Relaxed structures from a DFT study of these cases:
- the reaction Hf(SCH3)2* + CH3SH(g) → Hf(SCH3)3* + H* (on O) at a top Hf atom (originally bonded to 6 O) on bare monoclinic HfO2(-111)
- a top Hf atom (originally bonded to 6 O) carrying 2 SCH3 (the surface has 2 H on its O atoms) on bare monoclinic HfO2(-111)
- a top Hf atom (originally bonded to 6 O) carrying 3 SCH3 (the surface has 3 H on its O atoms) on bare monoclinic HfO2(-111)

They can include metastable forms and reference structures, such as a clean host or a free molecule. Learned potentials proposed many of the starting structures, and made any amorphous part.

A slab (C3H12Hf36O72S3), relaxed in r2SCAN+rVV10 with the first 36 atoms held:
126
Lattice="11.8704 0 0 -4.9449 11.0328 0 0 0 27.5" pbc="T T F"
O 7.925 3.174 6
O 2.319 6.852 6
O -3.286 10.529 6
O 10.59 0.415 6.448
O 4.985 4.093 6.448
O -0.62 7.771 6.448
O 4.385 0.5 6.553
O -1.22 4.177 6.553
O 5.045 7.855 6.553
O 8.164 0.628 6.949
Hf 9.442 2.306 6.904
O 2.559 4.306 6.949
Hf 3.837 5.984 6.904
O -3.046 7.983 6.949
Hf -1.768 9.662 6.904
O 1.771 1.988 7.136
O 8.036 5.665 7.136
O 2.431 9.343 7.136
Hf 3.791 2.556 7.16
Hf -1.815 6.234 7.16
Hf 4.451 9.911 7.16
Hf 6.25 0.095 7.445
Hf 0.579 0.316 7.425
Hf 0.645 3.773 7.445
Hf 6.844 3.994 7.425
Hf 6.91 7.45 7.445
Hf 1.239 7.671 7.425
O 5.826 2.099 7.943
O 0.221 5.776 7.943
O 6.486 9.454 7.943
O -0.571 2.208 8.154
O 5.695 5.886 8.154
O 0.089 9.564 8.154
O 8.513 3.061 8.492
O 2.908 6.738 8.492
O -2.697 10.416 8.492
O 3.736 2.898 9.13
O -1.874 6.56 9.136
O 4.39 10.241 9.134
O 6.636 0.168 9.494
O 1.029 3.851 9.504
O 7.299 7.541 9.501
O 0.239 0.271 9.723
O 6.489 3.948 9.742
O 0.884 7.618 9.73
Hf 5.512 2.02 10.044
Hf 6.141 9.383 10.022
Hf -0.143 5.704 10.065
O 4.214 0.44 10.188
O 4.878 7.783 10.219
Hf -0.302 2.237 10.269
O -1.378 4.085 10.262
Hf 5.983 5.928 10.271
Hf 0.381 9.596 10.27
O 9.636 1.665 10.545
Hf 8.524 3.504 10.515
Hf 2.923 7.215 10.485
Hf -2.662 10.895 10.472
O 4.041 5.355 10.574
O -1.568 9.044 10.573
Hf 2.777 3.766 10.73
Hf 8.349 0.096 10.779
Hf -2.808 7.435 10.759
O 8.034 5.531 11.036
O 2.417 9.184 11.045
O 1.754 1.858 11.069
O 7.217 1.9 11.276
O 1.62 5.594 11.279
O -3.981 9.292 11.278
O 4.511 2.887 11.642
O 5.188 10.247 11.632
O -1.089 6.566 11.665
O 6.02 6.349 12.31
O 0.39 10.098 12.271
O -0.312 2.399 12.362
O 8.669 3.613 12.587
O 3.249 7.236 12.602
O -2.397 10.976 12.599
O 2.412 3.667 12.84
O -3.186 7.352 12.849
O 3.037 11.012 12.847
H 10.744 2.206 12.904
Hf 7.764 5.375 13.215
Hf 1.474 1.7 13.26
Hf 1.99 5.671 13.329
Hf 2.065 9.159 13.326
Hf -3.602 9.359 13.322
Hf 7.72 2.051 13.503
O 0.882 7.477 13.517
Hf 4.49 3.213 13.605
Hf 5.146 10.523 13.596
O 6.428 3.872 13.721
Hf -1.143 7.011 13.732
O 0.291 0.069 13.805
O 5.707 1.5 13.816
Hf 4.99 7.166 13.799
O 6.381 8.724 13.799
O 9.671 1.416 13.921
Hf -0.498 10.867 13.866
O 0.154 5.136 13.967
O 3.867 5.314 14.245
O -1.737 9.026 14.177
O 3.924 8.989 14.32
O 3.262 1.68 14.354
O -2.407 5.469 14.387
O 0.98 9.949 14.774
O 0.476 2.658 14.932
O 6.56 6.267 14.898
Hf -1.014 4.187 15.317
H 6.324 5.513 15.448
H 0.769 2.3 15.778
S 8.626 2.781 15.88
H 1.575 6.254 16.171
S -0.818 6.634 16.333
H 1.168 7.971 16.481
H 7.915 4.959 16.715
C 0.927 6.938 16.731
H 6.612 3.734 16.816
C 7.681 3.918 16.944
H 10.946 1.509 17.293
H 0.801 1.726 17.722
S -0.395 3.866 17.692
H 1.088 6.748 17.79
C -0.222 2.058 17.922
H 7.952 3.726 17.98
H -0.439 1.83 18.964

A slab (C3H12Hf36O72S3), relaxed in r2SCAN+rVV10 with the first 36 atoms held:
126
Lattice="11.8704 0 0 -4.9449 11.0328 0 0 0 27.5" pbc="T T F"
O 7.925 3.174 6
O 2.319 6.852 6
O -3.286 10.529 6
O 10.59 0.415 6.448
O 4.985 4.093 6.448
O -0.62 7.771 6.448
O 4.385 0.5 6.553
O -1.22 4.177 6.553
O 5.045 7.855 6.553
O 8.164 0.628 6.949
Hf 9.442 2.306 6.904
O 2.559 4.306 6.949
Hf 3.837 5.984 6.904
O -3.046 7.983 6.949
Hf -1.768 9.662 6.904
O 1.771 1.988 7.136
O 8.036 5.665 7.136
O 2.431 9.343 7.136
Hf 3.791 2.556 7.16
Hf -1.815 6.234 7.16
Hf 4.451 9.911 7.16
Hf 6.25 0.095 7.445
Hf 0.579 0.316 7.425
Hf 0.645 3.773 7.445
Hf 6.844 3.994 7.425
Hf 6.91 7.45 7.445
Hf 1.239 7.671 7.425
O 5.826 2.099 7.943
O 0.221 5.776 7.943
O 6.486 9.454 7.943
O -0.571 2.208 8.154
O 5.695 5.886 8.154
O 0.089 9.564 8.154
O 8.513 3.061 8.492
O 2.908 6.738 8.492
O -2.697 10.416 8.492
O 3.748 2.911 9.125
O -1.872 6.565 9.136
O 4.387 10.238 9.14
O 6.645 0.168 9.495
O 1.025 3.861 9.51
O 7.3 7.542 9.497
O 0.234 0.265 9.746
O 6.494 3.947 9.743
O 0.889 7.623 9.73
Hf 5.505 2.021 10.04
Hf 6.151 9.38 10.014
Hf -0.142 5.701 10.063
O 4.222 0.435 10.179
O 4.881 7.783 10.222
Hf -0.294 2.244 10.33
O -1.386 4.093 10.26
Hf 5.98 5.925 10.267
Hf 0.382 9.598 10.271
Hf 8.532 3.505 10.506
Hf 2.925 7.218 10.484
Hf -2.661 10.896 10.469
O 9.622 1.659 10.55
O 4.039 5.361 10.571
O -1.561 9.041 10.583
Hf 2.773 3.765 10.721
Hf 8.35 0.091 10.784
Hf -2.805 7.433 10.759
O 1.828 1.847 11.02
O 8.031 5.539 11.034
O 2.414 9.19 11.07
O 7.205 1.891 11.289
O 1.617 5.603 11.279
O -3.982 9.278 11.278
O 4.517 2.897 11.639
O 5.175 10.213 11.636
O -1.092 6.562 11.671
O -0.254 2.421 12.334
O 6.005 6.321 12.316
O 0.385 10.11 12.275
O 8.639 3.625 12.581
O 3.245 7.231 12.604
O -2.429 10.974 12.6
O 2.412 3.675 12.834
O -3.189 7.347 12.858
O 3.058 11.021 12.901
Hf 1.407 1.721 13.226
H 10.464 1.981 13.211
Hf 7.756 5.379 13.212
Hf 1.985 5.675 13.32
Hf 2.043 9.171 13.343
Hf -3.602 9.359 13.317
Hf 7.652 2.074 13.456
O 0.874 7.486 13.523
Hf 4.456 3.212 13.602
Hf 5.158 10.454 13.579
O 9.756 1.461 13.739
O 6.421 3.862 13.744
Hf -1.151 7.011 13.731
O 0.266 0.046 13.828
O 5.689 1.501 13.792
Hf 4.971 7.136 13.801
O 6.364 8.704 13.764
Hf -0.53 10.877 13.859
O 0.158 5.153 13.984
O -1.741 9.028 14.172
O 3.253 1.688 14.342
O 3.853 5.311 14.257
O 3.918 8.967 14.333
O -2.414 5.456 14.392
O 0.953 9.966 14.78
O 0.463 2.663 14.946
O 6.554 6.259 14.906
Hf -1.003 4.208 15.322
H 6.322 5.499 15.451
H 0.809 2.339 15.786
S 8.681 2.682 15.819
H 1.553 6.316 16.198
S -0.848 6.647 16.34
H 1.11 8.018 16.528
H 7.889 4.794 16.725
H 6.64 3.514 16.803
C 0.886 6.977 16.762
C 7.7 3.74 16.93
H 11.009 1.505 17.319
H 0.853 1.782 17.75
S -0.41 3.882 17.706
H 1.038 6.777 17.82
C -0.18 2.081 17.946
H 7.993 3.533 17.957
H -0.391 1.852 18.99

A slab (C3H12Hf36O72S3), relaxed in r2SCAN+rVV10 with the first 36 atoms held:
126
Lattice="11.8704 0 0 -4.9449 11.0328 0 0 0 27.5" pbc="T T F"
O 7.925 3.174 6
O 2.319 6.852 6
O -3.286 10.529 6
O 10.59 0.415 6.448
O 4.985 4.093 6.448
O -0.62 7.771 6.448
O 4.385 0.5 6.553
O -1.22 4.177 6.553
O 5.045 7.855 6.553
O 8.164 0.628 6.949
Hf 9.442 2.306 6.904
O 2.559 4.306 6.949
Hf 3.837 5.984 6.904
O -3.046 7.983 6.949
Hf -1.768 9.662 6.904
O 1.771 1.988 7.136
O 8.036 5.665 7.136
O 2.431 9.343 7.136
Hf 3.791 2.556 7.16
Hf -1.815 6.234 7.16
Hf 4.451 9.911 7.16
Hf 6.25 0.095 7.445
Hf 0.579 0.316 7.425
Hf 0.645 3.773 7.445
Hf 6.844 3.994 7.425
Hf 6.91 7.45 7.445
Hf 1.239 7.671 7.425
O 5.826 2.099 7.943
O 0.221 5.776 7.943
O 6.486 9.454 7.943
O -0.571 2.208 8.154
O 5.695 5.886 8.154
O 0.089 9.564 8.154
O 8.513 3.061 8.492
O 2.908 6.738 8.492
O -2.697 10.416 8.492
O 3.731 2.905 9.138
O -1.875 6.563 9.127
O 4.384 10.233 9.136
O 6.638 0.162 9.499
O 1.036 3.846 9.497
O 7.29 7.535 9.499
O 0.244 0.275 9.712
O 6.493 3.944 9.746
O 0.889 7.621 9.728
Hf 6.128 9.378 10.02
Hf 5.51 2.027 10.05
Hf -0.128 5.702 10.07
O 4.22 0.445 10.192
Hf -0.293 2.235 10.24
O 4.875 7.775 10.244
O -1.375 4.089 10.259
Hf 5.984 5.92 10.269
Hf 0.384 9.595 10.268
O 9.64 1.653 10.535
Hf 8.532 3.487 10.517
Hf 2.912 7.187 10.508
Hf -2.662 10.91 10.465
O 4.049 5.348 10.575
O -1.575 9.065 10.563
Hf -2.814 7.455 10.729
Hf 8.349 0.091 10.787
Hf 2.763 3.783 10.757
O 8.055 5.51 11.041
O 1.752 1.87 11.082
O 2.421 9.167 11.072
O 7.219 1.895 11.295
O 1.617 5.588 11.293
O -3.988 9.308 11.261
O -1.086 6.644 11.618
O 5.192 10.24 11.632
O 4.499 2.886 11.654
O -0.3 2.41 12.307
O 6.049 6.349 12.305
O 0.394 10.078 12.276
O 8.763 3.553 12.6
O 3.225 7.188 12.644
O -2.401 10.999 12.586
H 10.724 2.451 12.784
O -3.189 7.383 12.817
O 2.39 3.673 12.895
O 3.061 11.011 12.858
Hf 7.797 5.343 13.196
Hf 1.48 1.712 13.261
Hf 2.07 9.135 13.337
Hf -3.601 9.384 13.299
Hf 2.003 5.653 13.478
Hf 7.774 2.037 13.555
Hf 4.534 3.22 13.609
O -0.027 5.132 13.623
Hf -1.169 7.066 13.648
O 0.886 7.459 13.63
Hf 5.146 10.485 13.605
O 6.491 3.846 13.658
O 0.286 0.085 13.779
Hf 5.022 7.124 13.8
O 5.752 1.504 13.868
O 6.41 8.734 13.875
Hf -0.479 10.88 13.863
O 9.662 1.316 14.12
O 4.024 5.267 14.166
O -1.738 9.073 14.156
O 3.274 1.675 14.331
O -2.386 5.514 14.334
O 3.935 8.945 14.308
O 0.99 9.957 14.776
H -0.573 1.903 14.851
O 0.171 2.55 14.911
O 6.652 6.244 14.868
Hf -0.836 4.382 15.207
H 7.19 6.814 15.426
S 8.782 2.978 15.942
S 1.555 5.101 16.1
H 2.405 2.821 16.243
S -1.21 6.708 16.327
H 3.682 4.061 16.435
H 6.827 4.321 16.42
H 0.747 8.089 16.615
C 2.657 3.78 16.686
C 7.777 4.149 16.921
H 8.29 5.104 17.031
C 0.033 7.618 17.288
H 2.569 3.725 17.769
H -0.503 8.391 17.837
H 7.608 3.717 17.906
H 0.546 6.955 17.978

A slab (C3H12Hf36O72S3), relaxed in r2SCAN+rVV10 with the first 36 atoms held:
126
Lattice="11.8704 0 0 -4.9449 11.0328 0 0 0 27.5" pbc="T T F"
O 7.925 3.174 6
O 2.319 6.852 6
O -3.286 10.529 6
O 10.59 0.415 6.448
O 4.985 4.093 6.448
O -0.62 7.771 6.448
O 4.385 0.5 6.553
O -1.22 4.177 6.553
O 5.045 7.855 6.553
O 8.164 0.628 6.949
Hf 9.442 2.306 6.904
O 2.559 4.306 6.949
Hf 3.837 5.984 6.904
O -3.046 7.983 6.949
Hf -1.768 9.662 6.904
O 1.771 1.988 7.136
O 8.036 5.665 7.136
O 2.431 9.343 7.136
Hf 3.791 2.556 7.16
Hf -1.815 6.234 7.16
Hf 4.451 9.911 7.16
Hf 6.25 0.095 7.445
Hf 0.579 0.316 7.425
Hf 0.645 3.773 7.445
Hf 6.844 3.994 7.425
Hf 6.91 7.45 7.445
Hf 1.239 7.671 7.425
O 5.826 2.099 7.943
O 0.221 5.776 7.943
O 6.486 9.454 7.943
O -0.571 2.208 8.154
O 5.695 5.886 8.154
O 0.089 9.564 8.154
O 8.513 3.061 8.492
O 2.908 6.738 8.492
O -2.697 10.416 8.492
O 3.748 2.914 9.123
O -1.872 6.568 9.136
O 4.39 10.241 9.141
O 6.646 0.169 9.495
O 1.026 3.86 9.509
O 7.301 7.543 9.497
O 0.235 0.266 9.746
O 6.492 3.948 9.744
O 0.888 7.625 9.73
Hf 5.504 2.023 10.04
Hf 6.152 9.381 10.013
Hf -0.141 5.701 10.06
O 4.221 0.435 10.168
O 4.881 7.784 10.213
Hf -0.292 2.246 10.332
O -1.385 4.093 10.252
Hf 5.978 5.927 10.268
Hf 0.382 9.6 10.271
Hf 8.534 3.505 10.505
Hf 2.926 7.223 10.484
Hf -2.66 10.898 10.469
O 9.627 1.656 10.554
O 4.041 5.361 10.575
O -1.561 9.042 10.589
Hf 2.774 3.766 10.72
Hf 8.352 0.091 10.782
Hf -2.807 7.436 10.756
O 1.828 1.847 11.023
O 8.028 5.538 11.033
O 2.413 9.195 11.067
O 7.208 1.895 11.281
O 1.619 5.605 11.272
O -3.985 9.281 11.279
O 4.505 2.886 11.638
O 5.179 10.201 11.646
O -1.098 6.558 11.668
O -0.25 2.436 12.337
O 6.009 6.346 12.321
O 0.386 10.13 12.273
O 8.675 3.622 12.578
O 3.256 7.233 12.595
O -2.415 10.974 12.603
O 2.412 3.687 12.833
O -3.185 7.358 12.853
O 3.063 11.03 12.899
Hf 1.411 1.729 13.228
H 10.467 1.984 13.206
Hf 7.76 5.368 13.2
Hf 1.983 5.685 13.308
Hf 2.042 9.181 13.342
Hf -3.598 9.367 13.315
Hf 7.652 2.078 13.445
O 0.874 7.498 13.462
Hf 4.456 3.229 13.6
Hf 5.163 10.463 13.585
O 9.765 1.47 13.749
O 6.413 3.873 13.651
Hf -1.145 7.02 13.722
O 0.269 0.06 13.806
O 5.689 1.515 13.808
Hf 4.97 7.128 13.812
O 6.385 8.722 13.855
Hf -0.525 10.894 13.861
O 0.146 5.175 13.974
O 3.856 5.325 14.241
O -1.76 9.024 14.214
O 3.25 1.7 14.344
O 3.925 8.962 14.318
O -2.428 5.483 14.403
O 0.953 9.973 14.772
O 0.469 2.681 14.95
O 6.597 6.238 14.9
Hf -1.029 4.208 15.305
H 7.107 6.858 15.43
H 0.902 2.511 15.796
S 8.618 2.691 15.797
S -0.499 6.613 16.277
H 7.047 4.458 16.372
H -2.86 6.655 16.81
C 7.533 3.643 16.906
H -0.626 1.444 17.193
H 6.78 2.968 17.312
C -1.956 7.072 17.259
H -2.026 8.159 17.293
S -0.545 3.846 17.708
H 8.14 4.035 17.723
C -0.815 2.071 18.066
H -1.846 6.674 18.265
H 10.027 1.906 18.382
H -0.138 1.783 18.869

A slab (C3H12Hf36O72S3), relaxed in r2SCAN+rVV10 with the first 36 atoms held:
126
Lattice="11.8704 0 0 -4.9449 11.0328 0 0 0 27.5" pbc="T T F"
O 7.925 3.174 6
O 2.319 6.852 6
O -3.286 10.529 6
O 10.59 0.415 6.448
O 4.985 4.093 6.448
O -0.62 7.771 6.448
O 4.385 0.5 6.553
O -1.22 4.177 6.553
O 5.045 7.855 6.553
O 8.164 0.628 6.949
Hf 9.442 2.306 6.904
O 2.559 4.306 6.949
Hf 3.837 5.984 6.904
O -3.046 7.983 6.949
Hf -1.768 9.662 6.904
O 1.771 1.988 7.136
O 8.036 5.665 7.136
O 2.431 9.343 7.136
Hf 3.791 2.556 7.16
Hf -1.815 6.234 7.16
Hf 4.451 9.911 7.16
Hf 6.25 0.095 7.445
Hf 0.579 0.316 7.425
Hf 0.645 3.773 7.445
Hf 6.844 3.994 7.425
Hf 6.91 7.45 7.445
Hf 1.239 7.671 7.425
O 5.826 2.099 7.943
O 0.221 5.776 7.943
O 6.486 9.454 7.943
O -0.571 2.208 8.154
O 5.695 5.886 8.154
O 0.089 9.564 8.154
O 8.513 3.061 8.492
O 2.908 6.738 8.492
O -2.697 10.416 8.492
O 3.721 2.907 9.132
O -1.862 6.57 9.133
O 4.395 10.275 9.107
O 6.625 0.185 9.483
O 1.038 3.853 9.518
O 7.31 7.513 9.492
O 0.239 0.303 9.734
O 6.495 3.955 9.737
O 0.883 7.616 9.725
Hf 5.484 2.019 10.022
Hf -0.099 5.71 10.048
Hf 6.168 9.377 10.017
O 4.201 0.429 10.181
O -1.376 4.099 10.232
O 4.886 7.783 10.167
Hf -0.291 2.275 10.333
Hf 5.975 5.935 10.3
Hf 0.379 9.604 10.257
Hf 8.528 3.51 10.481
Hf 2.93 7.217 10.468
Hf -2.688 10.865 10.501
O 9.664 1.69 10.605
O 4.044 5.346 10.571
O -1.547 9.029 10.589
Hf 8.353 0.108 10.716
Hf -2.84 7.472 10.738
Hf 2.764 3.788 10.764
O 2.431 9.196 10.998
O 1.738 1.84 11.119
O 8.063 5.503 11.057
O -3.982 9.289 11.233
O 7.219 1.936 11.256
O 1.652 5.607 11.318
O 5.15 10.255 11.546
O 4.473 2.84 11.616
O -1.091 6.541 11.632
O 0.462 10.162 12.242
O 6.048 6.38 12.31
O -0.211 2.821 12.501
O 3.384 7.304 12.541
O 8.838 3.554 12.614
O -2.366 10.92 12.644
O 8.016 0.01 12.79
O -3.167 7.399 12.826
O 2.426 3.703 12.914
Hf 7.737 5.414 13.177
Hf 1.525 1.691 13.263
O 0.923 7.431 13.305
Hf 2.106 9.155 13.267
Hf 7.63 1.997 13.445
Hf 2.324 5.76 13.437
O 6.504 3.818 13.49
Hf -3.586 9.336 13.515
Hf 5.159 10.55 13.483
O 0.245 0.129 13.57
Hf 4.527 3.173 13.556
Hf -1.092 7.044 13.559
O 6.295 8.781 13.625
O 5.739 1.458 13.867
O 4.228 5.16 13.933
Hf 4.986 7.227 13.901
Hf -0.474 10.816 13.85
O 9.658 1.47 13.974
Hf -1.455 3.382 14.01
O -2.265 5.399 14.144
O -1.514 8.939 14.074
O 3.3 1.635 14.312
O 3.945 9.133 14.297
O 1.035 9.879 14.74
O 6.748 6.389 14.847
S 0.348 5.181 14.949
O 3.128 6.839 15.157
H 7.322 7.074 15.238
H 2.733 7.631 15.542
O -3.683 8.955 15.512
S 0.344 2.346 15.656
S 8.441 2.8 15.816
H 7.337 9.095 15.936
H 10.714 0.464 15.98
H 6.514 4.238 16.188
H 0.551 0.055 16.385
C -0.227 0.812 16.438
C 7.452 4.039 16.703
C 0.259 5.586 16.711
H 8.003 4.975 16.78
H 0.876 6.462 16.894
H -0.781 5.782 16.967
H 0.629 4.721 17.257
H -0.446 1.043 17.48
H 7.253 3.651 17.7

A slab (C3H12Hf36O72S3), relaxed in r2SCAN+rVV10 with the first 36 atoms held:
126
Lattice="11.8704 0 0 -4.9449 11.0328 0 0 0 27.5" pbc="T T F"
O 7.925 3.174 6
O 2.319 6.852 6
O -3.286 10.529 6
O 10.59 0.415 6.448
O 4.985 4.093 6.448
O -0.62 7.771 6.448
O 4.385 0.5 6.553
O -1.22 4.177 6.553
O 5.045 7.855 6.553
O 8.164 0.628 6.949
Hf 9.442 2.306 6.904
O 2.559 4.306 6.949
Hf 3.837 5.984 6.904
O -3.046 7.983 6.949
Hf -1.768 9.662 6.904
O 1.771 1.988 7.136
O 8.036 5.665 7.136
O 2.431 9.343 7.136
Hf 3.791 2.556 7.16
Hf -1.815 6.234 7.16
Hf 4.451 9.911 7.16
Hf 6.25 0.095 7.445
Hf 0.579 0.316 7.425
Hf 0.645 3.773 7.445
Hf 6.844 3.994 7.425
Hf 6.91 7.45 7.445
Hf 1.239 7.671 7.425
O 5.826 2.099 7.943
O 0.221 5.776 7.943
O 6.486 9.454 7.943
O -0.571 2.208 8.154
O 5.695 5.886 8.154
O 0.089 9.564 8.154
O 8.513 3.061 8.492
O 2.908 6.738 8.492
O -2.697 10.416 8.492
O 3.722 2.893 9.125
O -1.877 6.529 9.132
O 4.388 10.252 9.133
O 6.634 0.151 9.492
O 1.03 3.862 9.514
O 7.296 7.526 9.503
O 0.232 0.281 9.736
O 6.495 3.957 9.732
O 0.893 7.618 9.722
Hf 5.503 2.025 10.027
Hf -0.1 5.689 10.044
Hf 6.13 9.391 10.03
O 4.226 0.423 10.233
O 4.88 7.786 10.218
O -1.377 4.1 10.295
Hf 5.973 5.93 10.306
Hf 0.373 9.59 10.255
Hf -0.283 2.266 10.352
Hf 8.521 3.482 10.512
O 4.038 5.36 10.543
Hf 2.926 7.183 10.474
O -1.585 9.027 10.522
Hf -2.678 10.879 10.453
O 9.659 1.672 10.566
Hf -2.838 7.443 10.717
Hf 8.366 0.125 10.755
Hf 2.765 3.792 10.763
O 1.795 1.828 11.039
O 2.441 9.18 11.046
O 8.029 5.481 11.079
O 7.234 1.917 11.228
O 1.631 5.616 11.318
O -4.002 9.293 11.27
O 4.512 2.918 11.584
O -1.066 6.619 11.601
O 5.197 10.271 11.639
O 0.389 9.937 12.283
O -0.226 2.623 12.411
O 6.009 6.371 12.35
O 3.249 7.266 12.585
O -2.389 10.89 12.575
O 8.799 3.539 12.692
O -3.197 7.372 12.78
O 3.076 11.012 12.829
O 2.4 3.641 12.856
Hf 1.482 1.695 13.202
Hf 7.688 5.361 13.218
Hf 2.167 9.07 13.187
Hf -3.644 9.304 13.331
Hf 4.511 3.131 13.541
Hf 2.074 5.683 13.507
Hf -1.101 6.944 13.545
O 5.666 1.316 13.555
Hf 7.639 1.923 13.592
O 0.9 7.5 13.609
Hf 5.162 10.586 13.606
O 0.282 0.093 13.724
O 6.503 3.731 13.706
Hf -0.615 10.823 13.753
O 0.106 5.144 13.858
O 4.12 5.107 13.89
Hf 4.897 7.127 13.941
O 6.352 8.75 13.873
Hf -1.346 3.576 14.029
O 9.703 1.52 14.084
O -2.342 5.469 14.106
O -1.744 8.957 14.226
O 3.303 1.573 14.259
O 3.923 9.066 14.281
O 0.944 9.891 14.845
O 6.624 6.247 14.898
O 3.051 6.706 15.199
S 0.751 2.804 15.418
H 0.699 9.205 15.473
H 6.591 5.622 15.631
H 2.654 7.459 15.649
S 7.573 1.394 16.015
H 11.317 0.931 16.198
H 5.171 1.052 16.289
H 5.594 2.782 16.256
S 9.595 3.775 16.433
H -1.782 6.172 16.389
H 1.177 0.769 16.638
C 0.333 1.453 16.555
C 5.911 1.791 16.605
H -0.3 5.21 16.682
C -1.367 5.294 16.9
H 0.105 1.897 17.521
H 5.919 1.822 17.695
H -1.491 5.443 17.973
